Relaxed structures from a DFT study of interstitial Hf near the interface of monoclinic HfO2(001) on amorphous SiO2

They can include metastable forms and reference structures, such as a clean host or a free molecule. Learned potentials proposed many of the starting structures, and made any amorphous part.

A periodic cell (Hf51O178Si39, charge -2), relaxed in r2SCAN:
268
Lattice="11.4649 0 0 0.1224 11.5557 0 0 0 26.6217" pbc="T T T"
O 8.043 8.915 0.103
O 5.937 4.144 0.162
O 1.345 6.698 0.247
O 3.699 11.306 0.159
O 10.41 1.865 0.257
O 0.695 9.258 0.442
O 7.457 0.207 0.598
O 2.863 2.441 0.592
O 9.617 5.24 0.582
O 5.549 7.052 0.567
Hf 3.642 6.711 0.77
Hf 5.666 11.489 0.885
Hf 0.762 2.147 0.973
Hf 10.097 9.003 0.975
Hf 7.757 4.365 1.122
Hf 9.188 0.794 1.341
Hf 4.521 3.155 1.428
Hf 2.529 10.141 1.392
Hf 0.171 5.51 1.544
Hf 6.889 7.937 1.61
O 1.229 0.258 1.696
O 8.295 2.674 1.907
O 3.661 4.977 1.859
O 5.908 9.674 1.851
O 10.698 7.322 1.997
O 5.451 1.416 2.392
O 7.77 6.114 2.379
O 10.158 10.652 2.401
O 0.931 3.739 2.475
O 3.326 8.326 2.465
O 8.654 8.628 2.705
O 10.848 1.67 2.793
O 6.306 4.009 2.754
O 3.925 10.937 2.788
O 1.614 6.239 2.881
O 10.351 5.073 3.224
O 1.309 9.714 3.204
O 8.12 0.524 3.302
O 3.569 2.845 3.304
O 5.895 7.513 3.397
Hf 0.382 11.515 3.585
Hf 7.175 2.29 3.678
Hf 2.597 4.626 3.706
Hf 9.531 6.918 3.661
Hf 4.853 9.284 3.691
Hf 1.784 7.941 4.04
Hf 3.978 1.014 4.059
Hf 10.907 3.291 4.081
Hf 6.335 5.645 4.099
Hf 8.692 10.284 4.056
O 1.962 0.744 4.422
O 6.668 9.967 4.45
O 8.887 2.998 4.517
O 4.343 5.35 4.496
O 11.241 7.55 4.551
O 10.57 10.524 5.029
O 5.875 1.277 5.05
O 1.318 3.589 5.093
O 8.226 5.888 5.074
O 3.656 8.207 5.109
O 4.388 10.675 5.344
O 11.175 1.441 5.371
O 6.615 3.745 5.362
O 2.084 6.029 5.433
O 8.967 8.345 5.374
O 3.609 2.003 5.942
O 10.52 4.361 5.947
O 1.384 8.955 5.89
O 8.3 11.257 5.927
O 5.979 6.594 6.009
Hf 1.594 1.706 6.282
Hf 8.517 4.029 6.306
Hf 3.955 6.324 6.345
Hf 10.871 8.598 6.309
Hf 6.299 10.928 6.266
Hf 9.925 0.385 6.681
Hf 5.34 2.72 6.703
Hf 7.717 7.319 6.746
Hf 3.118 9.618 6.706
Hf 0.78 5.032 6.762
O 8.987 2.208 7.133
O 6.738 9.1 7.107
O 2.152 11.412 7.05
O 4.396 4.512 7.152
O 11.333 6.834 7.231
O 10.899 10.256 7.641
O 6.232 1.024 7.662
O 1.668 3.332 7.716
O 8.59 5.639 7.745
O 4.021 7.941 7.744
O 4.799 10.501 7.932
O 0.12 1.264 7.97
O 7.035 3.607 7.983
O 9.366 8.174 8.044
O 2.466 5.896 8.056
O 8.84 0.055 8.525
O 2.014 9.265 8.498
O 4.304 2.412 8.555
O 11.162 4.681 8.625
O 6.666 7.004 8.672
Hf 7.928 1.847 8.885
Hf 5.684 8.786 8.922
Hf 1.104 11.081 8.87
Hf 3.336 4.189 8.968
Hf 10.244 6.493 9.052
Hf 4.723 0.573 9.274
Hf 9.393 9.812 9.345
Hf 0.177 2.872 9.365
Hf 7.114 5.181 9.399
Hf 2.503 7.531 9.432
O 2.723 0.227 9.676
O 7.407 9.507 9.741
O 9.651 2.413 9.876
O 5.107 4.875 9.87
O 0.537 7.083 9.925
O 11.267 10.094 10.212
O 6.604 0.813 10.26
O 2.034 3.151 10.313
O 8.967 5.341 10.371
O 4.433 7.711 10.384
O 7.336 3.271 10.527
O 5.15 10.21 10.515
O 0.474 0.963 10.561
O 2.835 5.576 10.654
O 9.692 7.879 10.757
O 4.333 1.595 11.084
O 2.117 8.827 11.107
O 8.985 10.933 11.153
O 11.264 3.855 11.267
Hf 2.329 1.194 11.527
O 6.726 6.113 11.536
Hf 9.22 3.616 11.568
Hf 4.721 5.91 11.624
Hf 7.07 10.447 11.602
Hf 0.116 8.234 11.709
Hf 6.142 2.181 11.789
Hf 10.77 11.512 11.845
Hf 3.855 9.456 11.888
Hf 1.565 4.572 12.037
Hf 8.405 7.023 12.402
O 7.534 8.758 12.404
O 3.033 11.13 12.368
O 5.02 3.845 12.503
O 1.462 6.879 12.595
O 11.042 9.819 12.732
O 9.655 1.63 12.812
O 7.217 0.657 12.888
O 2.554 2.878 12.857
O 7.626 3.061 13.044
O 4.015 7.719 13.01
O 9.351 4.941 13.069
O 5.46 10.497 13.103
O 0.716 0.669 13.17
O 10.476 7.073 13.222
O 3.295 5.396 13.29
O 4.8 1.592 13.63
Si 8.262 1.694 13.65
Si 4.01 3.091 13.557
Si 2.725 6.891 13.601
O 0.479 4.776 13.669
Si 10.581 5.566 13.94
Si 5.052 0.04 14.256
O 1.633 9.856 14.305
O 8.007 6.913 14.39
Si 0.868 11.321 14.499
O 3.877 3.51 15.072
O 2.324 7.43 15.085
O 3.948 11.076 15.133
O 10.821 11.056 15.08
O 8.211 1.677 15.279
O 6.173 0.222 15.4
O 9.02 9.099 15.427
O 10.343 5.325 15.53
Si 1.646 8.828 15.57
O 1.548 0.443 15.762
Si 8.234 7.702 15.761
O 0.1 8.683 16.005
Si 10.359 9.784 15.985
Si 6.898 1.383 16.242
O 6.001 2.74 16.411
Si 2.932 11.162 16.37
Si 4.612 3.59 16.495
O 6.832 8.04 16.478
O 2.482 9.627 16.724
O 4.804 5.169 16.776
O 9.057 6.935 16.964
Si 10.242 5.838 17.058
O 0.193 6.494 17.485
O 10.092 10.301 17.474
O 3.442 0.358 17.645
O 3.559 2.991 17.551
O 7.187 0.812 17.726
O 4.606 7.722 17.654
Si 4.237 6.161 17.937
Si 6.085 8.392 17.852
O 6.198 9.989 18.045
O 2.655 5.995 18.121
O 9.979 4.71 18.233
Si 3.116 1.737 18.459
Si 1.21 6.354 18.729
O 1.537 1.748 18.762
Si 6.994 11.177 18.816
Si 10.021 10.601 19.047
O 6.659 7.732 19.226
O 10.735 0.392 19.327
O 5.012 5.678 19.267
O 8.441 10.74 19.418
O 1.29 7.738 19.532
Si 10.695 4.394 19.695
O 0.653 5.178 19.69
Si 0.356 1.466 19.849
O 4.019 1.85 19.782
O 10.704 9.393 19.88
O 5.898 0.056 20.025
O 10.984 2.836 19.967
Si 6.14 6.473 20.11
O 7.401 5.526 20.379
O 1.755 10.121 20.437
Si 0.683 8.902 20.457
Si 4.783 0.903 20.853
O 9.802 4.896 20.946
O 1.064 0.942 21.215
O 5.411 6.907 21.497
O 3.715 11.552 21.507
Si 8.328 4.978 21.59
Si 2.119 11.21 21.628
O 5.648 1.782 21.894
O 0.46 8.356 21.971
O 7.793 3.507 22.059
O 5.389 4.354 22.081
Si 6.284 3.104 22.579
Si 5.011 5.822 22.647
O 8.252 6.076 22.801
O 1.711 10.372 22.967
O 3.494 5.746 23.097
Si 0.708 9.148 23.37
O 1.835 1.175 23.924
O 5.898 6.162 23.954
O 10.768 9.64 23.981
Si 7.407 6.673 24.063
O 6.289 2.966 24.175
O 11.367 2.972 24.244
O 7.46 8.281 24.187
O 4.428 0.261 24.253
O 10.674 0.593 24.325
O 1.438 5.1 24.294
Si 4.827 10.244 24.256
Si 3.027 4.936 24.453
O 1.328 8.21 24.532
O 8.46 10.625 24.547
O 3.477 3.39 24.572
O 10.41 5.344 24.711
Si 0.491 1.532 24.786
Si 10.057 10.832 24.826
Si 0.202 4.357 24.969
Hf 3.251 1.526 25.31
Si 7.536 9.503 25.267
O 8.013 6.09 25.465
O 6.044 10.148 25.534
O 3.58 5.751 25.718
Si 6.608 2.853 25.784
Si 9.607 6.146 25.834
O 10.184 7.613 26.055
Si 1.461 8.141 26.138
O 5.336 1.826 26.37
O 10.103 10.735 26.449
O 2.996 8.589 26.529
O 0.499 4.14 26.578

A periodic cell (Hf51O178Si39, charge -2), relaxed in r2SCAN:
268
Lattice="11.4649 0 0 0.1224 11.5557 0 0 0 26.6217" pbc="T T T"
O 4.91 1.55 0.044
O 2.949 8.414 0.004
O 10.413 1.78 0.094
O 6.043 3.72 0.062
O 1.198 6.601 0.116
O 7.904 8.821 0.136
O 3.503 11.094 0.149
O 0.644 9.197 0.442
O 9.607 5.276 0.556
O 5.527 6.801 0.597
O 2.731 2.45 0.74
Hf 3.607 6.529 0.691
O 7.394 0.042 0.901
Hf 7.736 4.263 0.992
Hf 10.005 8.961 0.984
Hf 5.525 11.347 0.952
Hf 0.809 2.112 1.115
Hf 9.101 0.725 1.404
Hf 2.451 10.007 1.444
Hf 4.59 3.021 1.453
Hf 0.123 5.481 1.533
Hf 6.833 7.794 1.622
O 1.184 0.197 1.748
O 3.637 4.869 1.837
O 5.759 9.463 1.82
O 8.301 2.613 1.875
O 10.656 7.297 1.973
O 7.756 6.027 2.396
O 10.12 10.609 2.408
O 5.493 1.342 2.515
O 0.902 3.698 2.494
O 3.268 8.281 2.547
O 10.83 1.663 2.726
O 6.256 3.937 2.714
O 8.6 8.581 2.696
O 3.947 10.91 2.747
O 1.601 6.194 2.832
O 10.346 5.048 3.223
O 1.251 9.666 3.26
O 8.215 0.537 3.4
O 3.562 2.781 3.353
O 5.888 7.444 3.45
Hf 0.349 11.474 3.609
Hf 7.144 2.252 3.68
Hf 2.604 4.572 3.681
Hf 9.486 6.874 3.653
Hf 4.824 9.206 3.693
Hf 3.983 0.955 4.089
Hf 10.877 3.27 4.094
Hf 6.33 5.56 4.088
Hf 1.763 7.868 4.064
Hf 8.664 10.226 4.073
O 1.943 0.699 4.42
O 6.639 9.973 4.413
O 8.871 3.009 4.497
O 4.327 5.312 4.485
O 11.204 7.502 4.545
O 10.548 10.468 5.044
O 5.88 1.236 5.102
O 1.304 3.548 5.093
O 8.217 5.844 5.08
O 3.643 8.151 5.144
O 11.142 1.393 5.333
O 6.596 3.701 5.345
O 4.359 10.624 5.338
O 2.064 5.992 5.41
O 8.931 8.309 5.361
O 1.365 8.891 5.912
O 3.597 1.933 5.977
O 10.511 4.316 5.956
O 5.969 6.515 6.027
O 8.282 11.169 5.965
Hf 1.576 1.671 6.271
Hf 8.502 3.999 6.301
Hf 3.945 6.289 6.338
Hf 10.847 8.56 6.303
Hf 6.274 10.895 6.269
Hf 9.904 0.341 6.68
Hf 5.329 2.678 6.715
Hf 7.693 7.278 6.743
Hf 3.099 9.575 6.714
Hf 0.776 4.999 6.759
O 2.122 11.368 7.038
O 8.957 2.163 7.108
O 4.371 4.467 7.14
O 6.699 9.05 7.087
O 11.315 6.795 7.224
O 10.887 10.219 7.646
O 6.224 0.982 7.682
O 1.661 3.3 7.716
O 8.58 5.605 7.745
O 4.011 7.901 7.759
O 0.103 1.242 7.947
O 4.782 10.472 7.931
O 7.024 3.58 7.971
O 2.452 5.868 8.046
O 9.353 8.145 8.037
O 8.85 0.037 8.539
O 2.011 9.243 8.51
O 4.312 2.393 8.571
O 11.16 4.66 8.623
O 6.67 6.985 8.681
Hf 7.924 1.821 8.883
Hf 5.677 8.76 8.922
Hf 1.096 11.059 8.861
Hf 3.334 4.167 8.965
Hf 10.242 6.47 9.046
Hf 4.72 0.545 9.278
Hf 9.39 9.781 9.346
Hf 0.175 2.849 9.356
Hf 7.115 5.155 9.391
Hf 2.506 7.504 9.434
O 2.714 0.215 9.666
O 7.398 9.499 9.731
O 9.646 2.413 9.861
O 5.107 4.87 9.862
O 0.532 7.067 9.923
O 11.266 10.074 10.211
O 6.605 0.796 10.265
O 2.031 3.136 10.31
O 8.966 5.329 10.364
O 4.436 7.696 10.389
O 0.466 0.949 10.54
O 7.333 3.258 10.514
O 5.146 10.198 10.516
O 2.834 5.565 10.647
O 9.685 7.871 10.761
O 4.331 1.579 11.083
O 2.121 8.813 11.107
O 8.984 10.912 11.154
O 11.265 3.847 11.261
Hf 2.324 1.188 11.516
Hf 9.223 3.621 11.559
Hf 4.731 5.905 11.621
O 6.734 6.105 11.56
Hf 7.066 10.445 11.599
Hf 0.12 8.225 11.704
Hf 6.139 2.175 11.78
Hf 10.769 11.498 11.83
Hf 3.852 9.451 11.892
Hf 1.564 4.566 12.032
Hf 8.41 7.032 12.424
O 7.524 8.757 12.406
O 3.038 11.129 12.364
O 5.02 3.841 12.487
O 1.469 6.872 12.593
O 11.053 9.812 12.729
O 9.663 1.633 12.781
O 7.225 0.659 12.881
O 2.555 2.876 12.85
O 7.63 3.065 13.021
O 4.024 7.717 13.012
O 0.725 0.676 13.136
O 9.351 4.942 13.081
O 5.467 10.508 13.11
O 10.49 7.069 13.214
O 3.301 5.394 13.285
Si 4.01 3.096 13.546
O 4.8 1.599 13.624
Si 8.275 1.702 13.623
Si 2.733 6.889 13.599
O 0.481 4.767 13.664
Si 10.589 5.566 13.943
Si 5.066 0.056 14.261
O 1.655 9.873 14.29
O 8.078 6.982 14.432
Si 0.886 11.337 14.469
O 10.838 11.08 15.047
O 3.887 3.528 15.059
O 2.334 7.444 15.079
O 8.245 1.714 15.249
O 3.976 11.083 15.153
O 6.19 0.277 15.395
O 10.381 5.345 15.543
Si 1.655 8.845 15.554
O 9.011 9.187 15.569
O 1.564 0.475 15.723
Si 8.285 7.739 15.825
O 0.103 8.696 15.968
Si 10.406 9.843 16.014
Si 6.931 1.446 16.213
O 6.034 2.802 16.382
Si 2.929 11.191 16.362
Si 4.638 3.642 16.471
O 6.879 7.992 16.561
O 4.821 5.226 16.732
O 2.465 9.659 16.719
O 9.137 6.968 17.003
Si 10.315 5.865 17.071
O 3.593 3.042 17.536
O 0.267 6.532 17.479
O 10.319 10.426 17.502
O 3.407 0.401 17.643
O 4.609 7.811 17.601
O 7.267 0.899 17.692
Si 4.293 6.238 17.894
Si 6.077 8.494 17.853
O 6.262 10.096 17.916
O 2.72 6.055 18.128
O 10.073 4.744 18.258
Si 3.144 1.796 18.451
Si 1.279 6.423 18.729
Si 7.074 11.237 18.745
O 1.571 1.861 18.802
Si 10.121 10.701 19.069
O 5.111 5.781 19.204
O 6.524 7.981 19.331
O 8.52 10.782 19.338
O 10.788 0.503 19.441
O 1.344 7.82 19.517
O 4.087 1.882 19.743
Si 10.77 4.502 19.744
O 0.739 5.263 19.714
Si 0.426 1.582 19.925
O 10.788 9.495 19.925
O 5.982 0.089 19.959
O 11.06 2.954 20.105
Si 6.103 6.642 20.148
O 7.47 5.845 20.383
O 1.863 10.203 20.405
Si 0.777 8.992 20.451
Si 4.901 0.954 20.798
O 9.872 5.126 20.938
O 1.206 1.039 21.261
O 3.723 0.05 21.478
Si 8.372 5.169 21.541
O 5.268 6.94 21.518
Si 2.261 11.275 21.572
O 5.771 1.877 21.784
O 7.888 3.635 21.786
O 5.44 4.397 21.84
O 0.643 8.499 21.99
Si 6.417 3.229 22.394
Si 4.932 5.737 22.578
O 8.189 6.131 22.857
O 3.431 5.482 23.031
O 1.851 10.577 22.997
Si 0.884 9.293 23.386
O 5.776 5.994 23.924
O 6.534 3.311 23.98
O 10.961 9.796 23.99
Si 7.237 6.6 24.108
Si 6.014 0.255 24.193
O 4.385 0.535 24.232
O 1.361 4.913 24.208
O 10.12 0.64 24.309
O 11.021 2.994 24.334
O 7.006 8.178 24.317
Si 2.948 4.706 24.401
O 1.441 8.292 24.524
O 8.471 10.188 24.471
O 3.272 3.142 24.564
O 10.412 5.457 24.704
Si 9.932 10.698 24.821
Si 0.099 4.367 24.989
Si 11.011 1.64 25.184
Si 7.339 9.411 25.316
Si 6.984 2.584 25.446
Hf 3.214 1.354 25.545
O 7.939 6.06 25.485
O 1.078 1.25 25.607
O 6.105 10.44 25.604
O 3.501 5.542 25.665
Si 9.539 6.19 25.822
O 10.068 7.685 25.998
Si 1.421 8.088 26.133
O 10.018 10.711 26.444
O 0.42 4.05 26.577

A periodic cell (Hf51O178Si39, charge +3, net moment 1 μB), relaxed in r2SCAN:
268
Lattice="11.4649 0 0 0.1224 11.5557 0 0 0 26.6217" pbc="T T T"
O 0.567 4.269 0.015
O 10.416 1.947 0.109
O 6.387 3.609 0.086
O 1.627 6.951 0.116
O 9.13 7.811 0.058
O 0.795 9.381 0.336
O 4.467 10.725 0.354
O 5.532 7.062 0.539
O 2.809 2.438 0.553
O 9.642 5.211 0.68
Hf 3.65 6.546 0.774
Hf 0.815 2.203 1.101
Hf 10.318 9.141 1.125
Hf 6.315 11.368 1.194
Hf 9.137 0.796 1.312
Hf 7.814 4.418 1.273
Hf 4.564 3.051 1.421
Hf 6.981 7.976 1.477
Hf 0.243 5.559 1.629
Hf 2.643 10.131 1.584
O 1.395 0.329 1.668
O 3.852 4.896 1.839
O 8.425 2.698 1.907
O 10.917 7.394 1.942
O 6.214 9.689 2.2
O 5.529 1.444 2.307
O 3.34 8.313 2.266
O 7.827 6.151 2.373
O 10.205 10.756 2.37
O 0.983 3.704 2.493
O 10.87 1.664 2.671
O 6.356 4.003 2.748
O 8.77 8.648 2.662
O 1.813 6.188 2.781
O 3.975 10.865 2.909
O 7.814 0.377 2.954
O 1.319 9.719 3.144
O 3.588 2.772 3.216
O 10.45 5.118 3.216
O 5.905 7.462 3.272
Hf 0.404 11.553 3.647
Hf 7.182 2.309 3.724
Hf 9.55 6.954 3.699
Hf 2.675 4.577 3.767
Hf 4.977 9.231 3.81
Hf 4.003 0.985 4.143
Hf 10.929 3.3 4.141
Hf 6.36 5.691 4.141
Hf 1.804 7.907 4.058
Hf 8.665 10.262 4.101
O 1.996 0.708 4.431
O 8.928 2.91 4.501
O 4.393 5.28 4.516
O 11.292 7.532 4.518
O 6.737 9.824 4.631
O 5.905 1.294 5.012
O 8.281 5.919 5.035
O 3.664 8.187 5.048
O 10.574 10.552 4.96
O 1.366 3.585 5.078
O 11.218 1.445 5.305
O 9.025 8.381 5.334
O 6.681 3.748 5.353
O 2.117 6.037 5.383
O 4.476 10.673 5.403
O 1.417 8.974 5.826
O 8.312 11.412 5.783
O 3.634 2.03 5.917
O 10.55 4.354 5.903
O 5.999 6.667 5.953
Hf 1.621 1.71 6.338
Hf 10.917 8.598 6.344
Hf 8.543 4.025 6.362
Hf 3.972 6.322 6.389
Hf 6.337 10.925 6.382
Hf 9.936 0.409 6.71
Hf 5.372 2.745 6.756
Hf 0.808 5.042 6.808
Hf 7.744 7.342 6.801
Hf 3.137 9.624 6.75
O 2.204 11.424 7.049
O 9.045 2.236 7.156
O 4.461 4.54 7.168
O 11.378 6.844 7.212
O 6.846 9.146 7.19
O 10.926 10.267 7.582
O 6.247 1.039 7.66
O 1.693 3.326 7.702
O 8.612 5.639 7.709
O 4.053 7.943 7.714
O 0.136 1.26 7.938
O 7.063 3.596 7.991
O 2.49 5.887 8.031
O 9.403 8.168 8.018
O 4.831 10.485 7.964
O 8.804 0.024 8.451
O 4.311 2.417 8.537
O 2.017 9.257 8.469
O 11.179 4.679 8.589
O 6.68 6.993 8.635
Hf 7.946 1.848 8.938
Hf 1.12 11.086 8.898
Hf 3.36 4.197 9.016
Hf 5.702 8.787 8.991
Hf 10.255 6.494 9.088
Hf 4.72 0.584 9.325
Hf 0.183 2.877 9.401
Hf 9.384 9.8 9.382
Hf 7.119 5.188 9.461
Hf 2.512 7.534 9.484
O 2.73 0.227 9.679
O 7.417 9.472 9.793
O 9.669 2.383 9.885
O 5.122 4.857 9.895
O 0.556 7.057 9.926
O 11.269 10.117 10.174
O 6.614 0.832 10.266
O 2.05 3.167 10.305
O 9.001 5.321 10.337
O 4.456 7.716 10.38
O 0.489 0.974 10.548
O 7.361 3.274 10.548
O 5.167 10.221 10.544
O 2.862 5.595 10.659
O 9.711 7.891 10.719
O 4.336 1.617 11.083
O 2.131 8.823 11.095
O 8.992 10.965 11.12
O 11.276 3.853 11.256
O 6.745 6.12 11.508
Hf 2.328 1.21 11.565
Hf 9.234 3.604 11.614
Hf 4.728 5.901 11.679
Hf 0.119 8.223 11.727
Hf 7.08 10.465 11.653
Hf 6.149 2.192 11.833
Hf 3.874 9.464 11.927
Hf 10.776 11.538 11.853
Hf 1.569 4.59 12.075
O 7.564 8.788 12.439
O 3.036 11.132 12.352
O 5.03 3.866 12.527
Hf 8.393 7.036 12.471
O 1.469 6.866 12.593
O 11.039 9.823 12.687
O 9.663 1.656 12.807
O 7.24 0.664 12.897
O 2.568 2.895 12.867
O 4.019 7.693 13.004
O 0.741 0.684 13.15
O 7.637 3.064 13.071
O 9.348 4.964 13.066
O 5.458 10.515 13.122
O 10.47 7.089 13.216
O 3.287 5.391 13.316
O 4.814 1.609 13.623
Si 4.018 3.111 13.595
Si 2.718 6.892 13.629
Si 8.281 1.697 13.684
O 0.458 4.774 13.667
Si 10.575 5.585 13.958
Si 5.05 0.06 14.286
O 1.622 9.873 14.295
O 7.968 6.906 14.408
Si 0.868 11.344 14.497
O 10.791 11.084 14.988
O 3.889 3.509 15.111
O 2.291 7.452 15.087
O 3.921 11.122 15.13
O 8.24 1.656 15.303
O 6.174 0.241 15.416
O 8.995 9.103 15.359
O 10.349 5.383 15.541
Si 1.62 8.857 15.577
O 1.517 0.45 15.779
Si 8.204 7.73 15.772
Si 10.311 9.832 15.922
O 11.535 8.75 16.013
Si 6.914 1.392 16.266
O 6.057 2.775 16.398
Si 2.916 11.181 16.383
Si 4.668 3.614 16.519
O 6.808 8.064 16.494
O 2.476 9.642 16.725
O 4.831 5.197 16.793
O 9.041 6.985 16.97
Si 10.226 5.895 17.071
O 9.97 10.423 17.37
O 0.164 6.558 17.53
O 3.664 3.01 17.617
O 3.436 0.37 17.659
O 4.6 7.719 17.72
O 7.15 0.814 17.756
Si 6.089 8.364 17.897
Si 4.216 6.156 17.957
O 2.63 5.993 18.105
O 6.211 9.952 18.135
O 9.943 4.751 18.224
Si 3.136 1.757 18.464
O 1.544 1.827 18.699
Si 1.2 6.342 18.745
Si 6.996 11.176 18.845
Si 10.002 10.636 18.954
O 6.679 7.638 19.247
O 10.797 0.362 19.285
O 4.939 5.645 19.316
O 8.458 10.787 19.446
O 1.301 7.674 19.645
Si 10.672 4.389 19.654
O 0.641 5.143 19.68
O 10.702 9.363 19.673
Si 0.358 1.506 19.753
O 3.965 1.8 19.852
O 10.922 2.822 19.908
O 5.9 0.047 20.073
Si 6.134 6.381 20.104
O 7.338 5.357 20.388
Si 0.618 8.917 20.376
O 1.727 10.112 20.397
Si 4.75 0.837 20.879
O 9.793 4.847 20.949
O 1.107 1.033 21.14
Si 2.065 11.24 21.511
Si 8.311 4.824 21.55
O 5.487 6.766 21.561
O 3.676 11.511 21.595
O 0.25 8.56 21.935
O 5.567 1.651 22.037
O 7.827 3.321 22.009
O 5.453 4.199 22.411
Si 6.383 2.903 22.631
Si 5.048 5.732 22.715
O 8.208 5.833 22.856
O 1.457 10.658 22.929
O 3.492 5.747 23.099
Si 0.48 9.403 23.277
O 10.56 9.892 23.97
O 5.842 6.14 24.073
Si 7.398 6.476 24.092
O 6.677 2.549 24.227
O 3.303 3.279 24.214
O 1.35 5.019 24.214
O 7.576 8.076 24.261
O 9.959 0.871 24.368
Si 2.953 4.878 24.353
O 1.125 8.415 24.414
O 8.05 10.621 24.394
O 10.681 3.447 24.546
O 5.461 9.701 24.623
O 3.384 11.359 24.73
Si 9.606 10.909 24.765
Si 7.055 9.448 24.945
Si 10.855 1.951 25.139
Si 0.09 4.707 25.117
O 10.676 6.096 25.167
Hf 3.033 1.701 25.279
O 0.982 1.652 25.436
O 7.995 5.8 25.49
Si 4.165 10.174 25.459
Si 6.453 2.24 25.769
O 3.554 5.416 25.755
Si 1.568 8.352 25.936
O 3.137 8.94 26.01
Si 9.398 6.316 26.125
O 4.961 1.705 26.16
O 9.794 10.765 26.404
O 7.417 1.131 26.526
O 7.093 9.512 26.57
